Relaxed point defects in ZrSi (Cmcm)

Each is one defect in a periodic cell, named by the atoms that it adds and removes. Nearby atoms may have rearranged, and its site needn't be the most stable one. Unless it was free, the lattice is the bulk crystal's, which may come from another functional.

Ag in place of one Si atom (AgSi23Zr24), relaxed in r2SCAN:
48
Lattice="0 -9.9453 0 5.6521 4.9726 -7.5214 5.6521 -4.9726 7.5214" pbc="T T T"
Zr 5.652 -3.599 -6.581
Ag 5.652 -0.771 -6.581
Zr 5.652 -6.41 -4.707
Si 3.77 -4.199 -4.701
Si 7.534 -4.199 -4.701
Si 5.652 0.783 -4.692
Zr 3.72 -1.462 -4.645
Zr 7.585 -1.462 -4.645
Si 3.781 -5.748 -2.834
Si 7.523 -5.748 -2.834
Zr 5.652 -3.52 -2.821
Si 5.652 -0.774 -2.824
Zr 3.766 1.447 -2.819
Zr 7.538 1.447 -2.819
Zr 1.933 -6.435 -0.996
Zr 9.372 -6.435 -0.996
Si 1.882 -9.172 -0.94
Si 5.652 -9.169 -0.939
Si 9.422 -9.172 -0.94
Zr 5.652 -6.409 -0.931
Si 3.771 -4.201 -0.946
Si 7.533 -4.201 -0.946
Zr 3.769 -1.444 -0.933
Zr 7.535 -1.444 -0.933
Zr 3.768 -8.502 0.94
Zr 7.536 -8.502 0.94
Si 3.738 -5.749 0.94
Si 7.566 -5.749 0.94
Zr 1.921 -3.486 0.94
Zr 5.652 -3.531 0.94
Zr 9.383 -3.486 0.94
Si 1.887 -0.772 0.94
Si 5.652 -0.778 0.94
Si 9.417 -0.772 0.94
Zr 3.769 -11.389 2.814
Zr 7.535 -11.389 2.814
Si 5.652 -9.169 2.819
Zr 5.652 -6.409 2.812
Si 3.771 -4.201 2.826
Si 7.533 -4.201 2.826
Si 5.652 -10.719 4.704
Zr 3.766 -8.498 4.7
Zr 7.538 -8.498 4.7
Si 3.781 -5.748 4.714
Si 7.523 -5.748 4.714
Zr 5.652 -3.52 4.702
Si 5.652 -9.162 6.572
Zr 5.652 -6.41 6.587
